Relaxed structures: LaOI on MoS2

In the stack, the two sheets are strained by up to about 3% to share a cell.

The stack (I12La12Mo12O12S24), relaxed in r2SCAN+rVV10:
72
Lattice="9.389 0 0 -3.4337 11.0545 0 0 0 26.8899" pbc="T T F"
S 1.541 0.925 6.994
S 4.675 0.92 6.991
S 7.799 0.925 7
S -0.099 3.688 7
S 3.025 3.69 6.996
S 6.163 3.687 6.991
S -1.736 6.448 6.995
S 1.39 6.451 7.002
S 4.518 6.451 6.996
S -0.248 9.212 6.994
S 2.878 9.216 6.999
S 6.008 9.215 6.993
Mo 4.609 2.761 8.546
Mo -0.309 11.049 8.549
Mo 1.483 2.759 8.559
Mo 7.742 2.76 8.559
Mo -0.158 5.524 8.56
Mo 2.973 5.524 8.561
Mo 6.102 5.523 8.551
Mo -1.796 8.285 8.552
Mo 1.331 8.288 8.56
Mo 4.461 8.288 8.555
Mo 2.82 11.051 8.561
Mo 5.949 11.051 8.555
S 1.546 0.917 10.11
S 4.667 0.931 10.105
S 7.801 0.925 10.127
S -0.099 3.688 10.122
S 3.032 3.685 10.121
S 6.152 3.686 10.105
S -1.742 6.449 10.118
S 1.391 6.452 10.122
S 4.527 6.453 10.116
S -0.252 9.218 10.117
S 2.88 9.213 10.123
S 6.014 9.213 10.105
I 5.008 0.162 13.734
I 1.301 2.021 13.728
I 6.999 3.857 13.734
I 3.283 5.695 13.722
I -0.413 7.539 13.721
I 5.265 9.384 13.736
La 7.848 1.091 15.622
La 4.146 2.935 15.621
La 0.445 4.775 15.621
La 6.131 6.618 15.621
La 2.429 8.461 15.62
La -1.272 10.302 15.621
O 0.31 0.17 16.806
O 3.155 1.089 16.799
O 5.996 2.013 16.806
O -0.548 2.933 16.802
O 2.297 3.852 16.807
O 5.137 4.776 16.799
O -1.407 5.698 16.806
O 1.438 6.616 16.8
O 4.28 7.539 16.806
O -2.265 8.461 16.799
O 0.579 9.379 16.806
O 3.421 10.304 16.802
La 5.004 0.17 17.985
La 1.303 2.011 17.985
La 6.99 3.855 17.985
La 3.287 5.698 17.986
La -0.414 7.539 17.985
La 5.272 9.382 17.985
I 7.848 1.091 19.881
I 4.146 2.934 19.881
I 0.444 4.776 19.88
I 6.131 6.619 19.88
I 2.429 8.461 19.881
I -1.273 10.303 19.88
